Relaxed structures: Fm-3m NaBr(100) on Fm-3m LiH(100)

4 cells of NaBr(100) on 9 of LiH(100), with [01-1] along [011]; the film is strained by +1.6% and +1.6% in the plane and −0.4% along its normal. The learned potential PET-MAD placed the film on the substrate, for up to three pairs of terminations. DFT then relaxed up to 6 Å on each side of the interface, with the rest of the substrate held and the rest of the film rigid, and the same atoms of each slab alone.

The interface (28 Br, 81 H, 81 Li and 28 Na atoms), relaxed in r2SCAN+rVV10:
218
Lattice="8.4661 0 0 0 8.4661 0 0 0 50.4" pbc="T T F"
H 1.411 1.412 6.998
H 4.234 1.412 6.998
H 7.056 1.412 6.998
H 1.411 4.234 6.998
H 4.234 4.234 6.998
H 7.056 4.234 6.998
H 1.411 7.056 6.998
H 4.234 7.056 6.998
H 7.056 7.056 6.998
Li 2.821 2.821 7.061
Li 5.643 2.821 7.061
Li 8.465 2.821 7.061
Li 2.821 5.643 7.061
Li 5.643 5.643 7.061
Li 8.465 5.643 7.061
Li 2.821 8.465 7.061
Li 5.643 8.465 7.061
Li 8.465 8.465 7.061
H 0.001 0.001 8.984
H 2.823 0.001 8.984
H 5.645 0.001 8.984
Li 1.409 1.412 8.981
Li 4.231 1.412 8.981
Li 7.053 1.412 8.981
H 0.001 2.823 8.984
H 2.823 2.823 8.984
H 5.645 2.823 8.984
Li 1.409 4.234 8.981
Li 4.231 4.234 8.981
Li 7.053 4.234 8.981
H 0.001 5.645 8.984
H 2.823 5.645 8.984
H 5.645 5.645 8.984
Li 1.409 7.056 8.981
Li 4.231 7.056 8.981
Li 7.053 7.056 8.981
Li 0 0 10.963
Li 2.822 0 10.963
Li 5.644 0 10.963
H 1.411 1.411 10.963
H 4.233 1.411 10.963
H 7.055 1.411 10.963
Li 0 2.822 10.963
Li 2.822 2.822 10.963
Li 5.644 2.822 10.963
H 1.411 4.233 10.963
H 4.233 4.233 10.963
H 7.055 4.233 10.963
Li 0 5.644 10.963
Li 2.822 5.644 10.963
Li 5.644 5.644 10.963
H 1.411 7.055 10.963
H 4.233 7.055 10.963
H 7.055 7.055 10.963
H 0 0 12.958
H 2.822 0 12.958
H 5.644 0 12.958
Li 1.411 1.411 12.958
Li 4.233 1.411 12.958
Li 7.055 1.411 12.958
H 0 2.822 12.958
H 2.822 2.822 12.958
H 5.644 2.822 12.958
Li 1.411 4.233 12.958
Li 4.233 4.233 12.958
Li 7.055 4.233 12.958
H 0 5.644 12.958
H 2.822 5.644 12.958
H 5.644 5.644 12.958
Li 1.411 7.055 12.958
Li 4.233 7.055 12.958
Li 7.055 7.055 12.958
Li 0 0 14.954
Li 2.822 0 14.954
Li 5.644 0 14.954
H 1.411 1.411 14.954
H 4.233 1.411 14.954
H 7.055 1.411 14.954
Li 0 2.822 14.954
Li 2.822 2.822 14.954
Li 5.644 2.822 14.954
H 1.411 4.233 14.954
H 4.233 4.233 14.954
H 7.055 4.233 14.954
Li 0 5.644 14.954
Li 2.822 5.644 14.954
Li 5.644 5.644 14.954
H 1.411 7.055 14.954
H 4.233 7.055 14.954
H 7.055 7.055 14.954
H 0 0 16.949
H 2.822 0 16.949
H 5.644 0 16.949
Li 1.411 1.411 16.949
Li 4.233 1.411 16.949
Li 7.055 1.411 16.949
H 0 2.822 16.949
H 2.822 2.822 16.949
H 5.644 2.822 16.949
Li 1.411 4.233 16.949
Li 4.233 4.233 16.949
Li 7.055 4.233 16.949
H 0 5.644 16.949
H 2.822 5.644 16.949
H 5.644 5.644 16.949
Li 1.411 7.055 16.949
Li 4.233 7.055 16.949
Li 7.055 7.055 16.949
Li 2.82 0.001 18.919
Li 5.655 0.001 18.931
Li 8.456 0 18.933
H 1.402 1.42 18.931
H 4.241 1.42 18.928
H 7.056 1.419 18.947
Li 2.821 2.832 18.933
Li 5.652 2.829 18.937
Li 8.46 2.829 18.938
H 1.402 4.232 18.948
H 4.24 4.232 18.946
Li 2.821 5.633 18.932
Li 5.652 5.637 18.937
Li 8.46 5.637 18.938
H 1.402 7.047 18.93
H 4.241 7.047 18.927
H 7.056 7.047 18.946
H 7.056 4.232 18.958
H 2.819 0.001 20.826
H 5.661 0.001 20.897
H 8.451 0.001 20.909
Li 1.394 1.428 20.889
Li 4.249 1.427 20.879
H 2.818 2.837 20.906
Li 4.255 4.232 20.949
H 2.819 5.628 20.901
Li 1.394 7.038 20.885
Li 4.248 7.039 20.875
Li 7.056 1.434 20.953
H 5.662 2.838 20.977
H 8.451 2.838 20.988
Li 1.388 4.233 20.955
Li 7.056 4.232 20.971
H 5.662 5.627 20.972
H 8.451 5.626 20.984
Li 7.056 7.032 20.951
Li 2.829 8.463 22.654
H 1.458 1.366 22.823
H 4.194 1.366 22.793
Li 2.83 2.774 22.809
Li 2.83 5.695 22.8
H 1.458 7.097 22.811
H 4.194 7.097 22.782
Li 0.046 8.463 22.815
Li 5.592 8.463 22.792
H 7.047 1.357 23.014
H 1.468 4.236 23.031
H 4.188 4.236 22.981
Li 5.58 5.705 23.04
H 7.047 7.104 22.994
Li 0.056 2.762 23.086
Li 5.579 2.764 23.053
Li 0.056 5.707 23.073
H 7.045 4.237 23.322
Na 6.975 0.036 25.818
Br 4.86 2.156 25.848
Na 2.731 4.265 25.816
Na 6.978 4.264 25.806
Br 4.861 6.376 25.844
Na 2.737 0.034 25.915
Br 0.618 2.153 25.862
Br 0.617 6.38 25.856
Br 2.74 0.033 28.794
Br 6.971 0.033 28.772
Na 0.614 2.158 28.77
Na 4.864 2.159 28.763
Br 2.739 4.266 28.772
Br 6.972 4.266 28.779
Na 0.613 6.374 28.767
Na 4.865 6.373 28.76
Na 2.739 0.033 31.705
Na 6.972 0.033 31.705
Br 0.623 2.15 31.705
Br 4.856 2.15 31.705
Na 2.739 4.266 31.705
Na 6.972 4.266 31.705
Br 0.623 6.383 31.705
Br 4.856 6.383 31.705
Br 2.739 0.033 34.638
Br 6.972 0.033 34.638
Na 0.623 2.15 34.638
Na 4.856 2.15 34.638
Br 2.739 4.266 34.638
Br 6.972 4.266 34.638
Na 0.623 6.383 34.638
Na 4.856 6.383 34.638
Na 2.739 0.033 37.571
Na 6.972 0.033 37.571
Br 0.623 2.15 37.571
Br 4.856 2.15 37.571
Na 2.739 4.266 37.571
Na 6.972 4.266 37.571
Br 0.623 6.383 37.571
Br 4.856 6.383 37.571
Br 2.738 0.03 40.489
Br 6.971 0.03 40.489
Na 0.632 2.153 40.526
Na 4.865 2.153 40.526
Br 2.738 4.263 40.489
Br 6.971 4.263 40.489
Na 0.632 6.386 40.526
Na 4.865 6.386 40.526
Na 2.742 0.03 43.373
Na 6.975 0.03 43.373
Na 2.742 4.263 43.373
Na 6.975 4.263 43.373
Br 0.624 2.144 43.496
Br 4.857 2.144 43.496
Br 0.624 6.377 43.496
Br 4.857 6.377 43.496

The strained slab of Fm-3m NaBr(100) alone (28 Br and 28 Na atoms), relaxed in r2SCAN+rVV10:
56
Lattice="8.4661 0 0 0 8.4661 0 0 0 30.72" pbc="T T F"
Br 0.616 2.147 6.502
Br 4.85 2.147 6.502
Br 0.616 6.38 6.502
Br 4.85 6.38 6.502
Na 2.734 0.031 6.624
Na 6.967 0.031 6.624
Na 2.734 4.264 6.624
Na 6.967 4.264 6.624
Br 2.73 0.032 9.51
Br 6.963 0.032 9.51
Na 0.614 2.148 9.475
Na 4.847 2.148 9.475
Br 2.73 4.265 9.51
Br 6.963 4.265 9.51
Na 0.614 6.381 9.475
Na 4.847 6.381 9.475
Na 2.73 0.034 12.428
Na 6.963 0.034 12.428
Br 0.614 2.151 12.428
Br 4.847 2.151 12.428
Na 2.73 4.267 12.428
Na 6.963 4.267 12.428
Br 0.614 6.384 12.428
Br 4.847 6.384 12.428
Br 2.73 0.034 15.361
Br 6.963 0.034 15.361
Na 0.614 2.151 15.361
Na 4.847 2.151 15.361
Br 2.73 4.267 15.361
Br 6.963 4.267 15.361
Na 0.614 6.384 15.361
Na 4.847 6.384 15.361
Na 2.73 0.034 18.293
Na 6.963 0.034 18.293
Br 0.614 2.151 18.293
Br 4.847 2.151 18.293
Na 2.73 4.267 18.293
Na 6.963 4.267 18.293
Br 0.614 6.384 18.293
Br 4.847 6.384 18.293
Br 2.729 0.031 21.212
Br 6.962 0.031 21.212
Na 0.624 2.154 21.248
Na 4.856 2.154 21.248
Br 2.729 4.264 21.212
Br 6.962 4.264 21.212
Na 0.624 6.387 21.248
Na 4.856 6.387 21.248
Na 2.733 0.031 24.096
Na 6.966 0.031 24.096
Na 2.733 4.265 24.096
Na 6.966 4.265 24.096
Br 0.615 2.145 24.218
Br 4.848 2.145 24.218
Br 0.615 6.378 24.218
Br 4.848 6.378 24.218
